Relaxed structures from a DFT study of Nb on Al's site paired with one Al vacancy in Al3Nb (I4/mmm)

They can include metastable forms and reference structures, such as a clean host or a free molecule. Learned potentials proposed many of the starting structures, and made any amorphous part.

A periodic cell (Al79Nb28), relaxed in r2SCAN:
107
Lattice="0 -11.5036 0 -11.5036 0 0 5.7518 -5.7518 -12.8679" pbc="T T T"
Nb -5.749 -13.415 -12.854
Nb -1.92 -13.417 -12.853
Al -3.834 -11.504 -12.857
Al -0.002 -11.504 -12.86
Nb -5.749 -9.593 -12.854
Nb -1.92 -9.59 -12.853
Al -5.753 -15.336 -10.731
Al -1.919 -15.338 -10.726
Al 1.919 -15.339 -10.737
Al -3.833 -13.421 -10.711
Al -0.001 -13.423 -10.717
Al 3.833 -13.422 -10.722
Al -5.75 -11.504 -10.708
Al -1.92 -11.504 -10.703
Al 1.917 -11.504 -10.714
Al -3.833 -9.587 -10.711
Al -0.001 -9.584 -10.717
Al 3.833 -9.586 -10.722
Al -5.753 -7.671 -10.731
Al -1.919 -7.67 -10.726
Al 1.919 -7.669 -10.737
Al -3.835 -5.752 -10.734
Al 0.001 -5.752 -10.739
Al 3.832 -5.752 -10.745
Nb 3.832 -15.342 -8.595
Al -5.755 -13.423 -8.565
Nb -7.666 -11.504 -8.571
Nb -0.008 -11.504 -8.551
Al -5.755 -9.585 -8.566
Nb -3.837 -7.671 -8.576
Nb 0.003 -7.663 -8.593
Nb 3.832 -7.665 -8.595
Al -5.753 -5.752 -8.587
Al -1.917 -5.752 -8.578
Al 1.918 -5.752 -8.591
Nb -3.837 -3.833 -8.576
Nb 0.003 -3.841 -8.593
Al -1.911 -13.423 -8.54
Al 1.912 -13.418 -8.544
Nb -3.834 -11.504 -8.539
Al -1.911 -9.584 -8.54
Al 1.912 -9.59 -8.545
Al -3.83 -13.451 -6.406
Al -7.688 -13.424 -6.428
Al 0.015 -13.424 -6.384
Al -5.78 -11.504 -6.404
Al -1.848 -11.504 -6.351
Al 1.876 -11.504 -6.364
Al -7.688 -9.583 -6.428
Al -3.83 -9.556 -6.405
Al 0.014 -9.583 -6.384
Al -5.765 -7.659 -6.437
Al -1.905 -7.653 -6.432
Al 1.916 -7.663 -6.438
Al -7.677 -5.752 -6.445
Al -3.837 -5.752 -6.434
Al 0.01 -5.752 -6.442
Al -1.905 -3.851 -6.433
Al -5.766 -3.845 -6.437
Al 1.916 -3.842 -6.438
Al -7.723 -11.504 -4.291
Nb -3.795 -11.504 -4.29
Nb -9.563 -9.548 -4.29
Nb -5.795 -9.54 -4.29
Nb -1.905 -9.508 -4.29
Al -7.69 -7.654 -4.29
Al 0.019 -7.678 -4.29
Al -3.838 -7.647 -4.289
Nb -5.758 -5.752 -4.29
Nb -1.908 -5.752 -4.29
Nb 1.911 -5.752 -4.29
Al -3.838 -3.857 -4.291
Al -7.691 -3.85 -4.29
Al 0.019 -3.826 -4.291
Nb -9.563 -1.956 -4.29
Nb -5.795 -1.964 -4.29
Nb -1.904 -1.996 -4.29
Al -9.627 -11.504 -2.216
Al -5.78 -11.504 -2.176
Al -1.849 -11.504 -2.228
Al -7.688 -9.584 -2.152
Al -3.83 -9.557 -2.174
Al 0.014 -9.584 -2.196
Al -7.688 -1.92 -2.152
Al -3.83 -1.947 -2.175
Al 0.015 -1.92 -2.196
Al -9.588 -7.663 -2.142
Al -5.765 -7.659 -2.143
Al -1.905 -7.653 -2.148
Al -7.677 -5.752 -2.135
Al -3.837 -5.752 -2.146
Al 0.01 -5.752 -2.138
Al -1.905 -3.851 -2.148
Al -9.588 -3.841 -2.142
Al -5.765 -3.845 -2.143
Nb -7.666 -11.504 -0.008
Nb -3.834 -11.504 -0.041
Nb -0.008 -11.504 -0.029
Al -9.591 -9.59 -0.036
Al -5.755 -9.585 -0.013
Al -1.911 -9.585 -0.041
Nb -3.837 -7.671 -0.003
Al -1.917 -5.752 -0.002
Nb -3.837 -3.833 -0.003
Al -9.591 -1.914 -0.034
Al -5.755 -1.919 -0.015
Al -1.911 -1.919 -0.04

A periodic cell (Al79Nb28), relaxed in r2SCAN:
107
Lattice="0 -11.5036 0 -11.5036 0 0 5.7518 -5.7518 -12.8679" pbc="T T T"
Nb -5.748 -13.423 -12.855
Nb -1.953 -13.387 -12.855
Al -0.003 -11.538 -12.867
Nb -5.749 -9.591 -12.855
Nb -1.917 -9.591 -12.855
Al -3.834 -11.506 -12.849
Al -1.89 -15.34 -10.787
Al 1.889 -15.341 -10.8
Al -0.001 -13.45 -10.787
Al 0.001 -5.725 -10.8
Al -5.753 -15.338 -10.727
Al -3.832 -13.425 -10.718
Al 3.83 -13.428 -10.73
Al -5.752 -11.506 -10.71
Al -1.915 -11.508 -10.718
Al 1.911 -11.509 -10.73
Al -3.834 -9.588 -10.71
Al -0.001 -9.587 -10.727
Al 3.832 -9.586 -10.723
Al -5.753 -7.668 -10.723
Al -1.912 -7.666 -10.73
Al 1.911 -7.665 -10.744
Al -3.831 -5.747 -10.73
Al 3.829 -5.747 -10.745
Nb 0.002 -15.342 -8.608
Al -5.756 -13.425 -8.577
Al -1.912 -13.428 -8.606
Al 1.912 -13.427 -8.612
Nb -7.666 -11.504 -8.568
Nb -0.005 -11.502 -8.569
Al -5.757 -9.583 -8.567
Al -1.915 -9.584 -8.576
Al 1.916 -9.586 -8.584
Nb -3.836 -7.674 -8.568
Nb 0.002 -7.668 -8.59
Nb 3.83 -7.666 -8.589
Al -5.753 -5.753 -8.584
Al -1.914 -5.748 -8.611
Al 1.912 -5.748 -8.633
Nb -3.838 -3.832 -8.569
Nb 3.832 -3.839 -8.59
Nb -3.837 -11.503 -8.535
Al 0.007 -5.753 -6.453
Al 1.917 -3.843 -6.453
Al -7.685 -13.434 -6.435
Al -3.835 -13.449 -6.41
Al 0.012 -13.433 -6.442
Al -5.785 -11.503 -6.404
Al -1.89 -11.505 -6.41
Al 1.918 -11.506 -6.432
Al -7.685 -9.573 -6.428
Al -3.837 -9.555 -6.404
Al 0.013 -9.575 -6.434
Al -5.767 -7.655 -6.428
Al -1.906 -7.655 -6.435
Al 1.917 -7.66 -6.445
Al -7.68 -5.753 -6.445
Al -3.834 -5.755 -6.432
Al -5.765 -3.849 -6.434
Al -1.906 -3.848 -6.442
Al -7.671 -11.501 -4.255
Nb -3.841 -11.499 -4.258
Al 0.008 -11.505 -4.285
Nb 1.915 -9.585 -4.291
Nb -5.809 -9.531 -4.274
Nb -1.863 -9.536 -4.289
Al -7.689 -7.651 -4.258
Al -3.839 -7.669 -4.255
Al 0.02 -7.65 -4.285
Nb -5.755 -5.751 -4.291
Nb -1.915 -5.753 -4.293
Nb 1.915 -5.751 -4.294
Al -7.69 -3.856 -4.285
Al 0.019 -3.856 -4.296
Al -3.835 -3.845 -4.286
Nb -5.803 -1.973 -4.289
Nb -1.866 -1.97 -4.29
Nb 1.916 -1.921 -4.293
Al -1.884 -11.501 -2.158
Al -3.839 -1.953 -2.158
Al -9.584 -11.5 -2.14
Al -5.786 -11.476 -2.104
Al -7.659 -9.572 -2.083
Al -3.865 -9.554 -2.104
Al 0.015 -9.573 -2.14
Al -9.584 -7.666 -2.127
Al -5.768 -7.68 -2.083
Al -1.909 -7.661 -2.136
Al -7.674 -5.756 -2.127
Al -3.84 -5.756 -2.14
Al 0.008 -5.755 -2.135
Al -5.767 -3.851 -2.139
Al -1.905 -3.851 -2.144
Al -9.586 -3.844 -2.135
Al -7.679 -1.928 -2.136
Al 0.015 -1.932 -2.144
Nb -3.807 -0.029 -0.051
Nb -0.003 -11.498 -0.008
Al -9.554 -9.586 0.001
Al -1.947 -9.584 -0.008
Nb -3.806 -7.644 -0.008
Al -1.919 -5.755 0
Nb -3.842 -3.833 -0.008
Al -9.585 -1.917 0
Al -5.756 -1.89 -0.007
Al -1.917 -1.919 -0.01
Nb -7.696 -0.03 -0.008

A periodic cell (Al79Nb28), relaxed in r2SCAN:
107
Lattice="0 -11.5036 0 -11.5036 0 0 5.7518 -5.7518 -12.8679" pbc="T T T"
Nb -5.746 -13.416 -12.854
Nb -1.921 -13.421 -12.865
Al 3.835 -11.503 -12.866
Nb -5.746 -9.59 -12.854
Nb -1.921 -9.586 -12.865
Al -3.831 -11.503 -12.845
Al -5.748 -15.336 -10.72
Al -1.916 -15.33 -10.719
Al 1.916 -15.338 -10.733
Al -3.83 -13.413 -10.704
Al -0.001 -13.416 -10.722
Al 3.836 -13.42 -10.72
Al -5.747 -11.504 -10.704
Al -1.917 -11.503 -10.702
Al 1.915 -11.503 -10.723
Al -3.83 -9.594 -10.704
Al -0.001 -9.591 -10.722
Al 3.836 -9.587 -10.72
Al -5.748 -7.671 -10.72
Al -1.916 -7.677 -10.719
Al 1.916 -7.669 -10.733
Al -3.827 -5.752 -10.722
Al -0.003 -5.752 -10.735
Al 3.835 -5.752 -10.73
Nb -3.826 -15.33 -8.573
Nb 0 -15.34 -8.597
Nb 3.833 -15.341 -8.588
Al -5.75 -13.422 -8.559
Al 1.918 -13.425 -8.568
Nb -7.667 -11.504 -8.567
Nb -3.854 -11.504 -8.563
Nb 0.039 -11.503 -8.624
Al -5.75 -9.585 -8.558
Al 1.918 -9.582 -8.568
Nb -3.826 -7.676 -8.573
Nb -0.001 -7.667 -8.597
Nb 3.833 -7.666 -8.588
Al -5.747 -5.752 -8.564
Al -1.914 -5.752 -8.574
Al 1.914 -5.752 -8.583
Al -1.905 -13.373 -8.52
Al -1.905 -9.634 -8.519
Al -7.683 -13.421 -6.431
Al -3.746 -13.393 -6.414
Al -0.085 -13.345 -6.441
Al -5.747 -11.504 -6.406
Al 1.886 -11.504 -6.437
Al -0.085 -9.662 -6.441
Al -7.683 -9.586 -6.431
Al -3.746 -9.614 -6.414
Al -5.745 -7.681 -6.435
Al -1.899 -7.662 -6.433
Al 1.884 -7.697 -6.442
Al -7.684 -5.752 -6.443
Al -3.833 -5.752 -6.435
Al 0.01 -5.752 -6.447
Al -5.745 -3.822 -6.435
Al -1.9 -3.842 -6.433
Al 1.884 -3.807 -6.442
Al -0.104 -11.503 -4.391
Nb 1.899 -13.411 -4.287
Al -7.688 -11.504 -4.296
Nb -3.763 -11.503 -4.328
Nb 1.899 -9.596 -4.287
Nb -5.799 -9.548 -4.291
Al -7.694 -7.661 -4.305
Al -3.843 -7.655 -4.302
Al 0.02 -7.646 -4.294
Nb -5.761 -5.752 -4.293
Nb -1.917 -5.752 -4.29
Nb 1.919 -5.752 -4.291
Al 0.02 -3.858 -4.294
Al -7.694 -3.842 -4.305
Al -3.843 -3.848 -4.302
Nb -5.799 -1.956 -4.291
Nb -1.88 -9.478 -4.248
Nb -1.879 -2.025 -4.248
Al -9.605 -11.503 -2.159
Al -5.764 -11.504 -2.181
Al -1.884 -11.503 -2.168
Al -7.683 -9.586 -2.15
Al -3.827 -9.557 -2.17
Al -7.683 -1.917 -2.15
Al -3.827 -1.947 -2.17
Al 0.008 -9.573 -2.149
Al -9.586 -7.665 -2.138
Al -5.767 -7.661 -2.149
Al -1.91 -7.652 -2.141
Al -7.678 -5.752 -2.141
Al -3.84 -5.752 -2.147
Al 0.01 -5.752 -2.134
Al -1.91 -3.851 -2.141
Al -9.586 -3.839 -2.138
Al -5.767 -3.843 -2.149
Al 0.008 -1.93 -2.149
Nb -7.666 -11.503 -0.008
Nb -3.832 -11.503 -0.03
Nb -0.004 -11.503 -0.003
Al -9.587 -9.587 -0.005
Al -5.754 -9.585 -0.011
Al -1.914 -9.582 -0.011
Nb -3.836 -7.671 -0.006
Al -5.756 -5.752 0.001
Nb -3.836 -3.832 -0.006
Al -9.587 -1.916 -0.005
Al -5.754 -1.919 -0.011
Al -1.914 -1.921 -0.011

A periodic cell (Al79Nb28), relaxed in r2SCAN:
107
Lattice="0 -11.5036 0 -11.5036 0 0 5.7518 -5.7518 -12.8679" pbc="T T T"
Nb -1.916 -13.419 -12.866
Nb 1.92 -13.416 -12.865
Al -3.834 -11.504 -12.865
Nb -1.916 -9.588 -12.866
Nb 1.92 -9.591 -12.865
Al -5.762 -15.338 -10.731
Al -1.914 -15.341 -10.731
Al 1.917 -15.332 -10.732
Al -3.825 -13.439 -10.729
Al -0.014 -13.428 -10.722
Al 3.83 -13.422 -10.722
Al -5.753 -11.504 -10.715
Al -1.926 -11.504 -10.729
Al 1.917 -11.504 -10.714
Al -3.825 -9.568 -10.729
Al -0.014 -9.579 -10.722
Al 3.83 -9.586 -10.722
Al -5.762 -7.669 -10.731
Al -1.914 -7.666 -10.731
Al 1.917 -7.675 -10.732
Al -3.838 -5.752 -10.734
Al 0.002 -5.752 -10.738
Al 3.828 -5.752 -10.736
Nb 0.004 -15.341 -8.59
Nb 3.824 -15.339 -8.584
Al -5.765 -13.434 -8.563
Al 1.914 -13.418 -8.557
Nb -7.665 -11.504 -8.572
Nb -3.849 -11.504 -8.565
Al -5.765 -9.574 -8.563
Al 1.914 -9.589 -8.557
Nb -3.848 -7.653 -8.596
Nb 0.004 -7.667 -8.59
Nb 3.824 -7.668 -8.584
Al -5.765 -5.752 -8.592
Al -1.915 -5.752 -8.601
Al 1.913 -5.752 -8.594
Nb -3.848 -3.851 -8.596
Al -1.933 -13.425 -8.516
Nb -0.028 -11.504 -8.534
Al -1.933 -9.582 -8.516
Al -1.908 -7.652 -6.452
Al -1.908 -3.852 -6.452
Al -3.894 -13.517 -6.418
Al -7.651 -13.412 -6.422
Al 0.002 -13.42 -6.419
Al 1.936 -11.504 -6.404
Al -7.651 -9.595 -6.422
Al 0.003 -9.588 -6.419
Al -3.894 -9.491 -6.418
Al 1.921 -7.679 -6.434
Al -5.777 -7.642 -6.431
Al -7.689 -5.752 -6.436
Al -3.842 -5.752 -6.439
Al 0.015 -5.752 -6.447
Al -5.777 -3.862 -6.431
Al 1.921 -3.825 -6.434
Al -5.672 -11.504 -6.347
Nb -2.071 -11.504 -6.308
Al -7.617 -11.504 -4.282
Al -0.007 -11.504 -4.294
Nb -9.572 -9.586 -4.279
Nb -1.886 -9.567 -4.314
Nb -5.77 -9.548 -4.284
Al -7.665 -7.669 -4.28
Al -3.843 -7.679 -4.277
Al 0.008 -7.664 -4.303
Nb -5.752 -5.752 -4.291
Nb -1.921 -5.752 -4.3
Nb 1.919 -5.752 -4.29
Al -7.665 -3.834 -4.28
Al -3.843 -3.825 -4.277
Al 0.008 -3.84 -4.303
Nb -5.77 -1.956 -4.284
Nb -9.572 -1.917 -4.279
Nb -1.886 -1.937 -4.314
Al -5.722 -11.504 -2.2
Al -1.937 -11.504 -2.183
Al -7.659 -9.588 -2.151
Al -3.839 -9.608 -2.192
Al -1.915 -7.664 -2.15
Al 0.004 -5.752 -2.15
Al -1.915 -3.84 -2.15
Al -7.659 -1.916 -2.151
Al -3.839 -1.896 -2.192
Al -9.569 -11.504 -2.146
Al 0.016 -9.605 -2.143
Al -9.585 -7.668 -2.144
Al -5.749 -7.668 -2.149
Al -7.668 -5.752 -2.143
Al -3.838 -5.752 -2.144
Al -9.585 -3.836 -2.144
Al -5.749 -3.836 -2.149
Al 0.016 -1.898 -2.143
Nb -7.664 -11.504 -0.003
Nb -3.831 -11.504 -0.021
Al -9.581 -9.588 -0.009
Al -5.747 -9.59 -0.035
Al -1.921 -9.59 -0.035
Nb -0.001 -7.67 -0.002
Al -5.753 -5.752 0.001
Al -1.917 -5.752 -0.001
Nb -0.001 -3.834 -0.002
Al -9.581 -1.915 -0.009
Al -5.747 -1.914 -0.035
Al -1.921 -1.913 -0.035
Nb -11.501 0 0.001

A periodic cell (Al79Nb28), relaxed in r2SCAN:
107
Lattice="0 -11.5036 0 -11.5036 0 0 5.7518 -5.7518 -12.8679" pbc="T T T"
Al 0 -15.34 -12.856
Al 3.835 -15.339 -12.86
Nb 1.916 -13.417 -12.852
Al 3.835 -7.671 -12.861
Nb -5.749 -5.757 -12.865
Nb 1.917 -5.756 -12.849
Al -1.924 -11.522 -10.767
Al -3.842 -9.583 -10.755
Al -5.759 -15.343 -10.722
Al -1.914 -15.343 -10.717
Al 1.916 -15.335 -10.708
Al -3.825 -13.449 -10.744
Al -0.011 -13.423 -10.713
Al 3.828 -13.423 -10.713
Al -5.753 -11.518 -10.739
Al 1.918 -11.499 -10.717
Al 0.001 -9.578 -10.737
Al 3.843 -9.588 -10.717
Al -5.747 -7.669 -10.723
Al -1.921 -7.657 -10.745
Al 1.923 -7.673 -10.717
Al -3.836 -5.758 -10.728
Al 0.004 -5.755 -10.717
Al 3.832 -5.755 -10.715
Nb -3.847 -11.572 -8.669
Al -1.955 -9.572 -8.722
Nb -0.009 -15.331 -8.573
Al -5.768 -13.447 -8.56
Nb -7.652 -11.5 -8.578
Al -5.709 -9.595 -8.552
Al 1.925 -9.586 -8.569
Nb -7.662 -7.68 -8.581
Nb -3.836 -7.653 -8.625
Nb 0.01 -7.669 -8.598
Al -5.754 -5.761 -8.569
Al -1.916 -5.766 -8.577
Al 1.915 -5.756 -8.562
Nb -3.84 -3.853 -8.588
Nb 3.828 -3.836 -8.573
Al -1.933 -13.407 -8.492
Al 1.908 -13.406 -8.538
Nb -0.044 -11.468 -8.544
Al -2.025 -7.847 -6.46
Al -7.624 -13.392 -6.427
Al -3.848 -13.444 -6.441
Al -0.086 -13.335 -6.435
Al 1.945 -11.497 -6.424
Al -5.574 -11.396 -6.41
Nb -2.303 -11.117 -6.436
Al -7.622 -9.595 -6.43
Al 0.023 -9.573 -6.428
Al -5.666 -7.755 -6.435
Al 1.934 -7.674 -6.437
Al -7.643 -5.778 -6.435
Al -3.826 -5.799 -6.44
Al -0.029 -5.797 -6.442
Al -5.747 -3.852 -6.433
Al -1.924 -3.862 -6.446
Al 1.901 -3.819 -6.435
Al -0.014 -11.488 -4.377
Nb -1.952 -13.377 -4.325
Nb 1.91 -13.412 -4.296
Al -7.655 -11.505 -4.292
Nb -9.568 -9.581 -4.282
Al -7.66 -7.666 -4.301
Al -3.825 -7.712 -4.318
Al 0.026 -7.653 -4.309
Nb -5.741 -5.759 -4.288
Nb -1.921 -5.769 -4.292
Nb 1.919 -5.745 -4.296
Al -7.665 -3.833 -4.308
Al -3.834 -3.842 -4.301
Al -0.015 -3.825 -4.332
Nb -5.752 -1.928 -4.271
Nb -5.768 -9.585 -4.244
Nb -1.849 -9.574 -4.2
Al -3.849 -11.466 -4.15
Al -9.581 -11.507 -2.153
Al -3.832 -5.76 -2.152
Al -7.666 -5.75 -2.155
Al 0.002 -5.746 -2.156
Al -9.59 -3.833 -2.161
Al -5.748 -3.84 -2.153
Al -1.922 -3.836 -2.153
Al -7.666 -1.922 -2.152
Al 0.002 -1.906 -2.157
Al -5.764 -11.5 -2.125
Al -1.899 -11.497 -2.103
Al -7.663 -9.585 -2.142
Al -3.838 -9.579 -2.115
Al 0.028 -9.596 -2.125
Al -9.582 -7.662 -2.148
Al -5.752 -7.674 -2.147
Al -1.904 -7.668 -2.131
Al -3.843 -1.918 -2.132
Al -9.581 -9.592 -0.001
Nb -11.502 -7.671 -0.001
Nb -7.664 -7.672 -0.004
Al -9.585 -5.752 -0.01
Al -5.75 -5.753 -0.009
Al -1.917 -5.753 -0.001
Nb -7.665 -3.835 -0.02
Nb -3.831 -3.838 -0.001
Nb -0.004 -3.834 -0.018
Al -9.584 -1.918 -0.014
Al -5.75 -1.919 -0.001
Nb -7.667 -0.003 -0.001

A periodic cell (Al79Nb28), relaxed in r2SCAN:
107
Lattice="0 -11.5036 0 -11.5036 0 0 5.7518 -5.7518 -12.8679" pbc="T T T"
Nb -1.917 -13.418 -12.865
Al -3.836 -11.503 -12.866
Al 0.003 -11.503 -12.863
Nb -1.917 -9.587 -12.865
Nb -5.754 -5.751 -12.857
Nb -1.915 -5.751 -12.855
Al -5.76 -15.336 -10.721
Al -1.915 -15.343 -10.725
Al 1.922 -15.329 -10.722
Al -3.828 -13.434 -10.729
Al -0.009 -13.432 -10.731
Al 3.833 -13.416 -10.722
Al -5.759 -11.503 -10.719
Al -1.919 -11.503 -10.746
Al 1.915 -11.503 -10.717
Al -3.829 -9.571 -10.729
Al -0.009 -9.573 -10.732
Al 3.833 -9.589 -10.722
Al -5.76 -7.669 -10.721
Al -1.915 -7.662 -10.725
Al 1.922 -7.676 -10.722
Al -3.84 -5.751 -10.72
Al 0.01 -5.751 -10.725
Al 3.829 -5.751 -10.724
Nb 0.019 -15.339 -8.594
Nb 3.827 -15.334 -8.584
Al -5.765 -13.43 -8.556
Al -1.917 -13.431 -8.564
Nb -7.636 -11.503 -8.624
Nb -0.042 -11.502 -8.596
Al -5.765 -9.575 -8.557
Al -1.917 -9.574 -8.566
Nb -3.844 -7.661 -8.587
Nb 0.019 -7.667 -8.594
Nb 3.827 -7.671 -8.584
Al -5.761 -5.751 -8.573
Al -1.911 -5.751 -8.582
Al 1.921 -5.751 -8.586
Nb -3.844 -3.841 -8.587
Al 1.931 -13.377 -8.537
Nb -3.833 -11.503 -8.549
Al 1.931 -9.628 -8.539
Al -1.886 -7.7 -6.463
Al -1.886 -3.802 -6.463
Al -3.876 -13.443 -6.432
Al 0.157 -13.354 -6.428
Al -7.793 -13.315 -6.426
Al -5.794 -11.502 -6.415
Nb -1.876 -11.502 -6.428
Al -7.794 -9.691 -6.426
Al 0.158 -9.651 -6.428
Al -3.876 -9.562 -6.432
Al -5.8 -7.696 -6.433
Al 1.929 -7.676 -6.431
Al -7.674 -5.751 -6.438
Al -3.843 -5.751 -6.444
Al 0.01 -5.751 -6.447
Al -5.8 -3.806 -6.433
Al 1.928 -3.826 -6.431
Al 0.102 -11.502 -4.379
Nb -1.909 -13.399 -4.314
Al -7.746 -11.502 -4.334
Al -3.854 -11.502 -4.309
Nb -5.772 -9.586 -4.274
Nb -1.909 -9.606 -4.313
Al -7.666 -7.661 -4.287
Al -3.846 -7.669 -4.316
Al 0.005 -7.658 -4.308
Nb -5.75 -5.751 -4.293
Nb -1.921 -5.751 -4.305
Nb 1.916 -5.751 -4.29
Al -7.666 -3.84 -4.287
Al -3.846 -3.832 -4.317
Al 0.005 -3.844 -4.308
Nb -5.772 -1.916 -4.274
Nb -9.576 -9.522 -4.213
Nb -9.577 -1.979 -4.213
Al -1.918 -7.669 -2.152
Al -3.837 -5.751 -2.156
Al -1.918 -3.833 -2.152
Al -9.579 -11.503 -2.141
Al -5.774 -11.503 -2.146
Al -1.908 -11.502 -2.125
Al -7.676 -9.582 -2.139
Al -3.854 -9.604 -2.14
Al 0.022 -9.598 -2.138
Al -9.588 -7.662 -2.137
Al -5.752 -7.667 -2.146
Al -7.668 -5.751 -2.141
Al -0.001 -5.751 -2.147
Al -9.588 -3.84 -2.137
Al -5.752 -3.835 -2.146
Al -7.676 -1.919 -2.139
Al -3.854 -1.897 -2.14
Al 0.022 -1.904 -2.138
Al -9.585 -9.589 -0.001
Al -5.754 -9.587 -0.001
Al -1.918 -9.587 -0.002
Nb -3.833 -7.67 -0.012
Nb -0.004 -7.667 0
Al -1.92 -5.751 0.001
Nb -3.833 -3.832 -0.012
Nb -0.004 -3.835 0
Al -9.585 -1.913 -0.001
Al -5.754 -1.914 -0.002
Al -1.918 -1.915 -0.002
Nb -3.836 0.001 0
